Relaxed structures from a DFT study of In on Si's site at the Si core of the basal 30° Shockley partial in SiC (P63mc)

They can include metastable forms and reference structures, such as a clean host or a free molecule. Learned potentials proposed many of the starting structures, and made any amorphous part.

The defect in the perfect supercell (C448InSi447, net moment 1 μB), relaxed in r2SCAN:
896
Lattice="18.6574 -20.1532 -1.5388 18.6574 20.1532 1.5388 0 0 12.3107" pbc="T T T"
Si 17.766 -17.617 0.001
C 17.767 -15.725 0.001
Si 15.99 -15.109 0
Si 21.326 -15.108 0.001
C 15.991 -13.222 0
C 21.324 -13.22 0
Si 14.214 -12.593 0
Si 19.546 -12.591 0
Si 24.877 -12.594 0
C 14.215 -10.699 0
C 19.546 -10.697 0
C 24.876 -10.699 0
Si 10.663 -10.079 0
Si 15.992 -10.075 0
Si 21.323 -10.075 0
Si 26.653 -10.077 0
C 10.664 -8.19 0
C 15.993 -8.187 0
C 21.323 -8.187 0
C 26.652 -8.189 -0.001
Si 7.113 -7.563 0
Si 12.441 -7.558 0
Si 17.77 -7.556 0
Si 23.099 -7.557 0
Si 28.428 -7.559 -0.001
C 7.12 -5.669 -0.001
C 12.443 -5.663 0
C 17.77 -5.662 0
C 23.099 -5.662 0
C 28.427 -5.664 -0.001
Si 5.345 -5.047 0.001
Si 10.666 -5.04 0
Si 15.994 -5.039 0
Si 21.322 -5.039 0
Si 26.651 -5.039 -0.001
Si 31.98 -5.04 -0.003
C 5.372 -3.156 -0.012
C 10.669 -3.152 0
C 15.994 -3.15 0
C 21.322 -3.15 0
C 26.65 -3.151 -0.001
C 31.974 -3.151 -0.003
Si 3.597 -2.527 0.001
Si 8.894 -2.521 0
Si 14.218 -2.52 0.001
Si 19.546 -2.519 0
Si 24.874 -2.519 -0.001
Si 30.2 -2.52 -0.001
C 3.556 -0.625 0.007
C 8.888 -0.625 0.001
C 14.217 -0.625 0.001
C 19.546 -0.625 0
C 24.875 -0.625 0
C 30.203 -0.625 -0.001
C 35.536 -0.624 -0.004
Si 5.333 0 0.004
Si 10.664 -0.002 0.001
Si 15.993 -0.002 0
Si 21.322 -0.002 0
Si 26.651 -0.001 -0.001
C 18.532 16.914 1.351
Si 18.652 -20.101 1.545
Si 20.435 -17.618 1.541
C 15.103 -15.736 1.539
C 20.435 -15.725 1.541
Si 18.656 -15.107 1.541
C 13.326 -13.226 1.539
C 18.657 -13.219 1.54
C 23.989 -13.222 1.541
Si 16.88 -12.591 1.539
Si 22.212 -12.592 1.54
C 11.551 -10.702 1.539
C 16.88 -10.697 1.539
C 22.211 -10.698 1.539
Si 13.327 -10.076 1.539
Si 18.658 -10.074 1.539
Si 23.988 -10.076 1.539
C 8 -8.193 1.539
C 13.328 -8.188 1.539
C 18.658 -8.186 1.539
C 23.988 -8.188 1.539
C 29.317 -8.19 1.538
Si 9.777 -7.56 1.54
Si 15.105 -7.557 1.539
Si 20.434 -7.556 1.539
Si 25.764 -7.558 1.538
C 9.78 -5.666 1.54
C 15.106 -5.662 1.539
C 20.434 -5.662 1.539
C 25.763 -5.663 1.538
C 31.093 -5.665 1.537
Si 8.004 -5.043 1.54
Si 13.33 -5.039 1.539
Si 18.658 -5.039 1.539
Si 23.987 -5.039 1.538
Si 29.315 -5.04 1.537
C 8.011 -3.154 1.541
C 13.331 -3.151 1.54
C 18.658 -3.15 1.539
C 23.986 -3.15 1.538
C 29.313 -3.151 1.537
Si 6.237 -2.522 1.542
Si 11.555 -2.52 1.54
Si 16.882 -2.52 1.539
Si 22.21 -2.519 1.538
Si 27.537 -2.52 1.538
Si 32.865 -2.519 1.535
C 6.225 -0.626 1.541
C 11.553 -0.625 1.54
C 16.881 -0.625 1.539
C 22.21 -0.625 1.539
C 27.539 -0.625 1.538
C 32.869 -0.624 1.537
C 0.886 -0.393 1.541
Si 2.674 0.048 1.543
Si 8 -0.001 1.54
Si 13.329 -0.002 1.539
Si 18.658 -0.002 1.539
Si 23.987 -0.001 1.538
Si 29.316 -0.001 1.538
Si 34.649 -0.001 1.536
C 2.686 1.93 1.541
C 7.999 1.888 1.54
C 13.328 1.887 1.539
C 18.658 1.886 1.539
C 23.988 1.887 1.538
C 29.317 1.888 1.538
C 34.649 1.891 1.538
Si 4.454 2.539 1.54
Si 9.775 2.519 1.54
Si 15.104 2.517 1.539
Si 20.434 2.517 1.539
Si 25.764 2.518 1.538
Si 31.095 2.52 1.538
C 4.45 4.429 1.54
C 9.774 4.413 1.539
C 15.104 4.411 1.539
C 20.434 4.411 1.538
C 25.765 4.412 1.538
C 31.095 4.414 1.539
Si 7.997 5.038 1.539
Si 13.327 5.035 1.539
Si 18.658 5.034 1.539
Si 23.988 5.035 1.538
Si 29.319 5.037 1.539
C 7.996 6.927 1.539
C 13.326 6.923 1.539
C 18.657 6.922 1.538
C 23.989 6.923 1.538
C 29.319 6.926 1.539
Si 11.549 7.555 1.539
Si 16.88 7.553 1.538
Si 22.212 7.553 1.538
Si 27.543 7.555 1.539
C 16.88 9.447 1.538
C 22.213 9.447 1.538
C 27.543 9.45 1.539
C 11.548 9.45 1.538
Si 13.325 10.072 1.538
Si 18.658 10.07 1.538
Si 23.992 10.068 1.537
C 13.324 11.961 1.538
C 18.656 11.958 1.536
C 23.995 11.952 1.535
Si 15.101 12.59 1.537
Si 20.436 12.592 1.539
C 15.1 14.486 1.536
C 20.434 14.486 1.541
Si 18.64 15.084 1.508
Si 16.847 17.627 1.502
C 18.645 -18.221 1.558
Si 17.762 -17.612 3.087
C 17.764 -15.722 3.085
Si 15.989 -15.108 3.08
Si 21.323 -15.109 3.079
C 15.99 -13.221 3.078
C 21.324 -13.221 3.079
Si 14.214 -12.593 3.078
Si 19.546 -12.591 3.078
Si 24.877 -12.594 3.079
C 14.215 -10.699 3.078
C 19.546 -10.697 3.078
C 24.876 -10.699 3.078
Si 10.663 -10.079 3.078
Si 15.992 -10.075 3.078
Si 21.323 -10.075 3.078
Si 26.653 -10.077 3.078
C 10.664 -8.19 3.079
C 15.993 -8.187 3.078
C 21.323 -8.187 3.078
C 26.652 -8.189 3.077
Si 7.114 -7.563 3.08
Si 12.441 -7.558 3.078
Si 17.77 -7.556 3.078
Si 23.099 -7.557 3.077
Si 28.428 -7.559 3.077
C 7.121 -5.669 3.082
C 12.443 -5.664 3.079
C 17.77 -5.662 3.078
C 23.099 -5.662 3.077
C 28.427 -5.664 3.076
Si 5.346 -5.046 3.079
Si 10.667 -5.041 3.079
Si 15.994 -5.039 3.078
Si 21.322 -5.039 3.077
Si 26.651 -5.039 3.076
Si 31.98 -5.04 3.076
C 5.378 -3.155 3.099
C 10.669 -3.152 3.079
C 15.994 -3.15 3.078
C 21.322 -3.15 3.077
C 26.649 -3.151 3.076
C 31.975 -3.151 3.076
Si 3.606 -2.529 3.082
Si 8.894 -2.521 3.081
Si 14.218 -2.52 3.078
Si 19.546 -2.519 3.078
Si 24.874 -2.519 3.077
Si 30.2 -2.519 3.075
C 3.559 -0.625 3.076
C 8.889 -0.625 3.08
C 14.217 -0.625 3.078
C 19.546 -0.625 3.078
C 24.875 -0.625 3.077
C 30.204 -0.625 3.077
C 35.537 -0.622 3.079
Si 5.335 0.001 3.079
Si 10.664 -0.002 3.079
Si 15.993 -0.002 3.078
Si 21.322 -0.002 3.077
Si 26.651 -0.001 3.077
Si 31.981 0.001 3.076
C 5.335 1.892 3.079
C 10.663 1.887 3.079
C 15.993 1.886 3.078
C 21.323 1.886 3.077
C 26.652 1.887 3.077
C 31.983 1.889 3.077
Si 7.111 2.52 3.08
Si 12.439 2.518 3.078
Si 17.769 2.517 3.078
Si 23.099 2.517 3.077
Si 28.429 2.519 3.077
Si 33.76 2.522 3.078
C 7.11 4.416 3.079
C 12.438 4.412 3.078
C 17.769 4.411 3.077
C 23.1 4.412 3.077
C 28.43 4.413 3.077
Si 5.334 5.044 3.079
Si 10.662 5.036 3.078
Si 15.992 5.034 3.078
Si 21.323 5.035 3.077
Si 26.654 5.036 3.077
Si 31.984 5.039 3.078
C 10.661 6.925 3.078
C 15.991 6.923 3.077
C 21.323 6.923 3.077
C 26.654 6.924 3.078
Si 8.884 7.557 3.078
Si 14.214 7.554 3.077
Si 19.546 7.553 3.077
Si 24.878 7.554 3.078
Si 30.207 7.557 3.078
C 14.214 9.448 3.077
C 19.547 9.447 3.077
C 24.879 9.447 3.078
C 8.883 9.452 3.078
Si 10.66 10.074 3.077
Si 15.991 10.07 3.077
Si 21.325 10.071 3.077
Si 26.655 10.072 3.078
C 15.989 11.959 3.076
C 21.327 11.958 3.078
Si 12.436 12.593 3.076
Si 17.766 12.588 3.076
Si 23.116 12.576 3.079
C 17.765 14.483 3.076
C 23.133 14.452 3.079
Si 15.99 15.112 3.075
Si 21.364 15.086 3.078
C 21.545 16.916 3.088
C 15.985 17.002 3.074
In 19.558 17.646 3.068
Si 18.655 -20.149 4.616
C 18.655 -18.259 4.618
Si 20.434 -17.631 4.617
C 15.101 -15.736 4.617
C 20.433 -15.735 4.617
Si 18.657 -15.107 4.619
C 13.326 -13.226 4.617
C 18.658 -13.22 4.618
C 23.988 -13.225 4.617
Si 16.88 -12.592 4.617
Si 22.212 -12.593 4.617
C 11.551 -10.702 4.617
C 16.881 -10.698 4.617
C 22.211 -10.698 4.617
Si 13.327 -10.077 4.617
Si 18.658 -10.074 4.617
Si 23.988 -10.076 4.617
C 8 -8.192 4.619
C 13.329 -8.188 4.617
C 18.658 -8.186 4.617
C 23.987 -8.188 4.616
C 29.316 -8.19 4.616
Si 9.777 -7.56 4.618
Si 15.105 -7.557 4.617
Si 20.434 -7.556 4.617
Si 25.763 -7.558 4.616
C 9.78 -5.665 4.619
C 15.106 -5.662 4.617
C 20.435 -5.662 4.616
C 25.763 -5.663 4.615
C 31.091 -5.665 4.614
Si 8.005 -5.041 4.62
Si 13.33 -5.039 4.617
Si 18.658 -5.038 4.616
Si 23.986 -5.039 4.616
Si 29.314 -5.04 4.615
C 8.016 -3.152 4.625
C 13.331 -3.151 4.618
C 18.658 -3.15 4.617
C 23.986 -3.15 4.615
C 29.312 -3.151 4.615
Si 6.244 -2.521 4.627
Si 11.556 -2.52 4.618
Si 16.882 -2.519 4.617
Si 22.21 -2.519 4.616
Si 27.536 -2.519 4.615
Si 32.848 -2.518 4.621
C 0.886 -0.621 4.615
C 6.226 -0.624 4.62
C 11.553 -0.625 4.618
C 16.882 -0.625 4.617
C 22.21 -0.625 4.616
C 27.539 -0.625 4.616
C 32.867 -0.623 4.617
Si 2.668 -0.001 4.614
Si 8.001 0 4.619
Si 13.329 -0.002 4.617
Si 18.658 -0.002 4.617
Si 23.987 -0.001 4.616
Si 29.315 -0.001 4.615
Si 34.646 0.004 4.617
C 2.665 1.891 4.616
C 7.999 1.889 4.618
C 13.328 1.887 4.617
C 18.658 1.886 4.616
C 23.987 1.887 4.616
C 29.317 1.888 4.616
C 34.646 1.893 4.619
Si 4.443 2.521 4.617
Si 9.775 2.519 4.618
Si 15.104 2.517 4.617
Si 20.434 2.517 4.616
Si 25.764 2.518 4.616
Si 31.094 2.52 4.616
C 4.443 4.417 4.617
C 9.774 4.413 4.617
C 15.104 4.411 4.616
C 20.434 4.411 4.616
C 25.765 4.412 4.616
C 31.095 4.414 4.616
Si 7.997 5.038 4.617
Si 13.327 5.035 4.616
Si 18.658 5.034 4.616
Si 23.988 5.035 4.616
Si 29.318 5.037 4.616
C 7.996 6.927 4.617
C 13.326 6.923 4.616
C 18.657 6.922 4.616
C 23.989 6.923 4.617
C 29.319 6.926 4.617
Si 11.549 7.555 4.616
Si 16.88 7.552 4.616
Si 22.212 7.553 4.616
Si 27.543 7.555 4.617
C 16.88 9.447 4.616
C 22.213 9.447 4.617
C 27.543 9.45 4.617
C 11.548 9.45 4.616
Si 13.325 10.072 4.616
Si 18.658 10.069 4.615
Si 23.992 10.068 4.619
C 13.324 11.961 4.615
C 18.657 11.957 4.617
C 23.995 11.952 4.622
Si 15.101 12.59 4.615
Si 20.438 12.589 4.617
C 15.1 14.486 4.616
C 20.437 14.484 4.617
Si 18.645 15.074 4.638
Si 16.844 17.634 4.637
C 18.532 16.908 4.823
Si 17.768 -17.63 6.156
C 17.768 -15.735 6.156
Si 15.991 -15.112 6.156
Si 21.323 -15.113 6.156
C 15.992 -13.224 6.156
C 21.323 -13.224 6.156
Si 14.215 -12.594 6.155
Si 19.547 -12.59 6.156
Si 24.877 -12.595 6.156
C 14.216 -10.7 6.156
C 19.547 -10.697 6.156
C 24.876 -10.7 6.155
Si 10.663 -10.078 6.156
Si 15.993 -10.075 6.156
Si 21.323 -10.075 6.155
Si 26.652 -10.078 6.155
C 10.664 -8.19 6.157
C 15.993 -8.187 6.156
C 21.323 -8.186 6.155
C 26.651 -8.189 6.155
Si 7.111 -7.56 6.156
Si 12.441 -7.558 6.156
Si 17.77 -7.556 6.155
Si 23.099 -7.556 6.155
Si 28.427 -7.559 6.154
C 7.112 -5.665 6.157
C 12.443 -5.663 6.157
C 17.77 -5.662 6.155
C 23.099 -5.662 6.155
C 28.426 -5.664 6.153
Si 5.335 -5.04 6.156
Si 10.667 -5.04 6.157
Si 15.994 -5.039 6.156
Si 21.322 -5.038 6.155
Si 26.65 -5.039 6.154
Si 31.974 -5.042 6.155
C 5.339 -3.151 6.159
C 10.671 -3.151 6.159
C 15.995 -3.151 6.156
C 21.322 -3.15 6.155
C 26.648 -3.151 6.153
C 31.966 -3.153 6.158
Si 3.561 -2.519 6.157
Si 8.896 -2.52 6.16
Si 14.219 -2.52 6.156
Si 19.546 -2.519 6.155
Si 24.873 -2.519 6.154
Si 30.194 -2.519 6.156
C 3.556 -0.624 6.157
C 8.889 -0.625 6.158
C 14.217 -0.625 6.156
C 19.546 -0.625 6.155
C 24.874 -0.625 6.155
C 30.202 -0.625 6.155
C 35.535 -0.624 6.155
Si 5.334 0 6.157
Si 10.665 -0.001 6.157
Si 15.993 -0.002 6.156
Si 21.322 -0.002 6.155
Si 26.651 -0.001 6.154
Si 31.979 0.001 6.155
C 5.332 1.889 6.157
C 10.663 1.887 6.156
C 15.993 1.886 6.155
C 21.323 1.886 6.155
C 26.652 1.887 6.155
C 31.98 1.889 6.155
Si 7.109 2.519 6.156
Si 12.44 2.518 6.156
Si 17.77 2.517 6.155
Si 23.099 2.517 6.155
Si 28.428 2.519 6.154
Si 33.757 2.522 6.156
C 7.108 4.414 6.156
C 12.439 4.412 6.155
C 17.769 4.411 6.155
C 23.1 4.412 6.155
C 28.43 4.413 6.155
Si 5.331 5.039 6.156
Si 10.662 5.036 6.156
Si 15.992 5.034 6.155
Si 21.323 5.035 6.155
Si 26.653 5.036 6.155
Si 31.982 5.039 6.156
C 10.661 6.925 6.155
C 15.991 6.922 6.155
C 21.323 6.922 6.155
C 26.654 6.924 6.155
Si 8.884 7.557 6.156
Si 14.214 7.553 6.155
Si 19.547 7.552 6.155
Si 24.878 7.553 6.156
Si 30.207 7.557 6.156
C 14.212 9.446 6.155
C 19.547 9.446 6.154
C 24.879 9.446 6.157
C 8.883 9.451 6.155
Si 10.66 10.074 6.155
Si 15.989 10.066 6.154
Si 21.325 10.071 6.155
Si 26.656 10.073 6.157
C 15.985 11.952 6.155
C 21.325 11.959 6.156
Si 12.435 12.593 6.154
Si 17.762 12.571 6.163
Si 23.103 12.591 6.155
C 17.752 14.454 6.178
C 23.104 14.487 6.156
Si 15.982 15.106 6.159
Si 21.325 15.112 6.154
C 15.955 16.996 6.177
C 21.328 17.003 6.156
Si 19.548 17.637 6.185
Si 18.654 -20.15 7.697
C 18.654 -18.26 7.694
Si 20.433 -17.632 7.696
C 15.101 -15.736 7.693
C 20.433 -15.736 7.695
Si 18.657 -15.107 7.692
C 13.326 -13.226 7.694
C 18.658 -13.22 7.693
C 23.988 -13.225 7.694
Si 16.881 -12.592 7.694
Si 22.212 -12.593 7.694
C 11.551 -10.702 7.694
C 16.881 -10.698 7.694
C 22.211 -10.698 7.694
Si 13.328 -10.077 7.694
Si 18.658 -10.074 7.694
Si 23.988 -10.076 7.694
C 7.999 -8.191 7.695
C 13.329 -8.188 7.694
C 18.658 -8.186 7.694
C 23.987 -8.188 7.694
C 29.315 -8.191 7.693
Si 9.776 -7.559 7.695
Si 15.105 -7.557 7.694
Si 20.434 -7.556 7.694
Si 25.763 -7.558 7.694
C 9.777 -5.664 7.695
C 15.107 -5.663 7.694
C 20.435 -5.662 7.694
C 25.763 -5.663 7.693
C 31.086 -5.667 7.692
Si 8 -5.04 7.696
Si 13.331 -5.039 7.695
Si 18.658 -5.038 7.694
Si 23.986 -5.039 7.693
Si 29.311 -5.04 7.692
C 8.003 -3.151 7.696
C 13.333 -3.151 7.695
C 18.659 -3.15 7.694
C 23.986 -3.15 7.693
C 29.306 -3.152 7.692
Si 6.224 -2.52 7.697
Si 11.558 -2.52 7.696
Si 16.882 -2.519 7.694
Si 22.21 -2.519 7.694
Si 27.533 -2.519 7.693
Si 32.859 -2.52 7.692
C 0.888 -0.622 7.695
C 6.222 -0.624 7.697
C 11.554 -0.625 7.695
C 16.882 -0.625 7.694
C 22.21 -0.625 7.694
C 27.537 -0.625 7.693
C 32.868 -0.625 7.693
Si 2.667 0.002 7.696
Si 7.999 -0.001 7.696
Si 13.329 -0.002 7.695
Si 18.658 -0.002 7.694
Si 23.986 -0.001 7.694
Si 29.314 0 7.693
Si 34.645 0.001 7.694
C 2.665 1.89 7.696
C 7.997 1.888 7.695
C 13.328 1.887 7.695
C 18.658 1.886 7.694
C 23.987 1.887 7.694
C 29.316 1.888 7.694
C 34.647 1.89 7.694
Si 4.443 2.52 7.696
Si 9.774 2.518 7.695
Si 15.105 2.517 7.694
Si 20.434 2.517 7.694
Si 25.764 2.518 7.694
Si 31.092 2.52 7.694
C 4.442 4.415 7.695
C 9.773 4.413 7.694
C 15.104 4.411 7.694
C 20.435 4.411 7.694
C 25.765 4.412 7.694
C 31.094 4.415 7.694
Si 7.996 5.037 7.695
Si 13.327 5.035 7.694
Si 18.658 5.034 7.694
Si 23.988 5.035 7.694
Si 29.318 5.037 7.694
C 7.996 6.926 7.694
C 13.326 6.923 7.694
C 18.658 6.922 7.694
C 23.989 6.923 7.694
C 29.319 6.926 7.694
Si 11.549 7.555 7.694
Si 16.88 7.552 7.694
Si 22.212 7.554 7.694
Si 27.542 7.556 7.694
C 11.548 9.45 7.694
C 16.88 9.445 7.694
C 22.213 9.448 7.694
C 27.544 9.45 7.695
Si 13.324 10.071 7.694
Si 18.659 10.065 7.695
Si 23.99 10.073 7.695
C 13.322 11.96 7.693
C 18.659 11.951 7.697
C 23.991 11.962 7.695
Si 15.098 12.587 7.694
Si 20.436 12.59 7.694
C 15.093 14.482 7.696
C 20.434 14.486 7.695
Si 18.656 15.104 7.697
C 18.648 16.995 7.72
Si 16.871 17.635 7.697
Si 17.762 -17.613 9.225
C 17.764 -15.723 9.227
Si 15.989 -15.108 9.231
Si 21.323 -15.11 9.233
C 15.99 -13.221 9.233
C 21.324 -13.222 9.232
Si 14.214 -12.593 9.233
Si 19.546 -12.591 9.233
Si 24.877 -12.594 9.232
C 14.215 -10.699 9.233
C 19.546 -10.697 9.233
C 24.876 -10.699 9.232
Si 10.663 -10.078 9.233
Si 15.992 -10.075 9.233
Si 21.323 -10.075 9.233
Si 26.652 -10.078 9.233
C 10.664 -8.19 9.233
C 15.993 -8.187 9.233
C 21.323 -8.187 9.233
C 26.652 -8.189 9.232
Si 7.11 -7.559 9.234
Si 12.441 -7.558 9.233
Si 17.77 -7.556 9.233
Si 23.099 -7.557 9.233
Si 28.428 -7.559 9.232
C 7.111 -5.664 9.234
C 12.443 -5.663 9.233
C 17.77 -5.662 9.233
C 23.099 -5.662 9.232
C 28.426 -5.664 9.232
Si 5.334 -5.04 9.235
Si 10.667 -5.04 9.233
Si 15.994 -5.039 9.233
Si 21.323 -5.039 9.233
Si 26.65 -5.039 9.232
Si 31.974 -5.041 9.228
C 5.337 -3.151 9.235
C 10.67 -3.151 9.233
C 15.995 -3.151 9.233
C 21.322 -3.15 9.233
C 26.648 -3.151 9.232
C 31.963 -3.153 9.224
Si 3.558 -2.519 9.239
Si 8.895 -2.52 9.232
Si 14.219 -2.52 9.234
Si 19.546 -2.519 9.233
Si 24.873 -2.519 9.233
Si 30.193 -2.52 9.228
C 3.555 -0.624 9.236
C 8.889 -0.625 9.234
C 14.217 -0.625 9.234
C 19.546 -0.625 9.233
C 24.874 -0.625 9.233
C 30.201 -0.625 9.231
C 35.534 -0.625 9.231
Si 5.333 0 9.236
Si 10.665 -0.001 9.234
Si 15.993 -0.002 9.233
Si 21.322 -0.002 9.233
Si 26.651 -0.001 9.232
Si 31.979 0.001 9.231
C 5.331 1.889 9.235
C 10.663 1.887 9.233
C 15.993 1.886 9.233
C 21.323 1.886 9.233
C 26.652 1.887 9.233
C 31.98 1.889 9.231
Si 7.108 2.519 9.234
Si 12.44 2.518 9.233
Si 17.77 2.517 9.233
Si 23.099 2.517 9.233
Si 28.429 2.519 9.233
Si 33.757 2.522 9.232
C 7.108 4.414 9.234
C 12.439 4.412 9.233
C 17.769 4.411 9.233
C 23.1 4.411 9.233
C 28.43 4.413 9.233
Si 5.331 5.039 9.234
Si 10.662 5.036 9.233
Si 15.992 5.034 9.233
Si 21.323 5.034 9.233
Si 26.653 5.036 9.233
Si 31.982 5.039 9.233
C 10.661 6.925 9.233
C 15.991 6.922 9.233
C 21.324 6.922 9.233
C 26.654 6.924 9.233
Si 8.884 7.557 9.233
Si 14.214 7.553 9.233
Si 19.547 7.55 9.232
Si 24.877 7.555 9.233
Si 30.207 7.557 9.233
C 14.213 9.447 9.232
C 19.548 9.443 9.232
C 24.878 9.449 9.233
C 8.883 9.451 9.233
Si 10.659 10.074 9.232
Si 15.991 10.068 9.232
Si 21.324 10.071 9.233
Si 26.655 10.074 9.233
C 15.989 11.957 9.232
C 21.324 11.961 9.233
Si 12.433 12.591 9.232
Si 17.767 12.584 9.232
Si 23.102 12.593 9.234
C 17.762 14.479 9.232
C 23.102 14.489 9.234
Si 15.986 15.108 9.23
Si 21.324 15.112 9.235
C 15.979 16.998 9.23
C 21.326 17.003 9.236
Si 19.552 17.638 9.235
C 18.647 16.996 10.745
Si 18.649 -20.104 10.769
C 18.645 -18.223 10.755
Si 20.434 -17.619 10.772
C 15.103 -15.736 10.772
C 20.435 -15.726 10.771
Si 18.656 -15.107 10.77
C 13.326 -13.226 10.772
C 18.657 -13.22 10.772
C 23.989 -13.222 10.771
Si 16.88 -12.591 10.772
Si 22.212 -12.592 10.772
C 11.551 -10.702 10.772
C 16.881 -10.697 10.772
C 22.211 -10.698 10.772
Si 13.327 -10.076 10.772
Si 18.658 -10.075 10.772
Si 23.988 -10.076 10.772
C 8 -8.192 10.771
C 13.329 -8.188 10.772
C 18.658 -8.186 10.772
C 23.987 -8.188 10.771
C 29.316 -8.19 10.771
Si 9.777 -7.559 10.772
Si 15.105 -7.557 10.772
Si 20.434 -7.556 10.772
Si 25.764 -7.558 10.771
C 9.78 -5.665 10.771
C 15.106 -5.662 10.772
C 20.435 -5.662 10.772
C 25.763 -5.663 10.771
C 31.091 -5.665 10.77
Si 8.004 -5.041 10.771
Si 13.33 -5.039 10.772
Si 18.658 -5.039 10.772
Si 23.986 -5.039 10.771
Si 29.314 -5.04 10.77
C 8.013 -3.152 10.768
C 13.331 -3.151 10.772
C 18.659 -3.15 10.772
C 23.986 -3.15 10.771
C 29.312 -3.151 10.77
Si 6.239 -2.52 10.766
Si 11.555 -2.52 10.772
Si 16.882 -2.52 10.772
Si 22.21 -2.519 10.772
Si 27.536 -2.519 10.771
Si 32.848 -2.52 10.759
C 0.884 -0.623 10.776
C 6.224 -0.624 10.773
C 11.553 -0.625 10.773
C 16.882 -0.625 10.772
C 22.21 -0.625 10.772
C 27.538 -0.625 10.771
C 32.866 -0.624 10.769
Si 2.664 -0.002 10.779
Si 8 0 10.773
Si 13.329 -0.002 10.773
Si 18.658 -0.002 10.772
Si 23.987 -0.001 10.771
Si 29.315 -0.001 10.771
Si 34.645 0.002 10.77
C 2.665 1.89 10.775
C 7.999 1.888 10.772
C 13.328 1.887 10.772
C 18.658 1.886 10.772
C 23.987 1.887 10.771
C 29.317 1.888 10.771
C 34.646 1.893 10.769
Si 4.443 2.521 10.774
Si 9.775 2.519 10.772
Si 15.104 2.517 10.772
Si 20.434 2.517 10.772
Si 25.764 2.518 10.771
Si 31.094 2.52 10.771
C 4.443 4.417 10.773
C 9.774 4.413 10.772
C 15.104 4.411 10.772
C 20.435 4.411 10.771
C 25.765 4.412 10.772
C 31.095 4.414 10.772
Si 7.997 5.038 10.772
Si 13.327 5.035 10.772
Si 18.658 5.034 10.772
Si 23.988 5.035 10.771
Si 29.318 5.037 10.772
C 7.996 6.927 10.772
C 13.326 6.923 10.771
C 18.657 6.922 10.772
C 23.989 6.923 10.771
C 29.319 6.926 10.772
Si 11.549 7.555 10.772
Si 16.88 7.552 10.771
Si 22.212 7.554 10.772
Si 27.543 7.556 10.772
C 11.548 9.449 10.771
C 16.88 9.445 10.771
C 22.213 9.448 10.772
C 27.544 9.45 10.772
Si 13.324 10.071 10.771
Si 18.659 10.065 10.77
Si 23.99 10.073 10.772
C 13.322 11.96 10.77
C 18.659 11.95 10.767
C 23.99 11.962 10.772
Si 15.098 12.587 10.769
Si 20.434 12.591 10.772
C 15.092 14.482 10.765
C 20.433 14.487 10.773
Si 18.654 15.104 10.768
Si 16.868 17.633 10.765
Si 31.98 0 12.309
C 5.335 1.892 12.312
C 10.663 1.887 12.311
C 15.993 1.886 12.311
C 21.323 1.886 12.31
C 26.652 1.887 12.31
C 31.982 1.889 12.31
Si 7.111 2.52 12.311
Si 12.439 2.518 12.311
Si 17.769 2.517 12.311
Si 23.099 2.517 12.31
Si 28.429 2.519 12.31
Si 33.76 2.522 12.31
C 7.11 4.415 12.311
C 12.439 4.412 12.311
C 17.769 4.411 12.31
C 23.1 4.412 12.31
C 28.43 4.413 12.31
Si 5.334 5.044 12.31
Si 10.662 5.036 12.311
Si 15.992 5.034 12.311
Si 21.323 5.035 12.31
Si 26.654 5.036 12.31
Si 31.984 5.039 12.31
C 10.661 6.925 12.311
C 15.991 6.922 12.31
C 21.323 6.922 12.31
C 26.654 6.924 12.31
Si 8.884 7.557 12.311
Si 14.214 7.553 12.31
Si 19.547 7.552 12.31
Si 24.878 7.553 12.31
Si 30.207 7.557 12.311
C 14.212 9.446 12.31
C 19.547 9.446 12.31
C 24.879 9.446 12.309
C 8.883 9.452 12.31
Si 10.66 10.074 12.31
Si 15.988 10.066 12.31
Si 21.324 10.072 12.311
Si 26.655 10.073 12.31
C 15.984 11.951 12.308
C 21.324 11.96 12.311
Si 12.435 12.593 12.309
Si 17.761 12.574 12.3
Si 23.102 12.592 12.312
C 17.751 14.452 12.286
C 23.103 14.488 12.313
Si 15.982 15.107 12.3
Si 21.323 15.113 12.315
C 15.947 16.997 12.284
C 21.323 17.003 12.317
Si 19.535 17.631 12.285
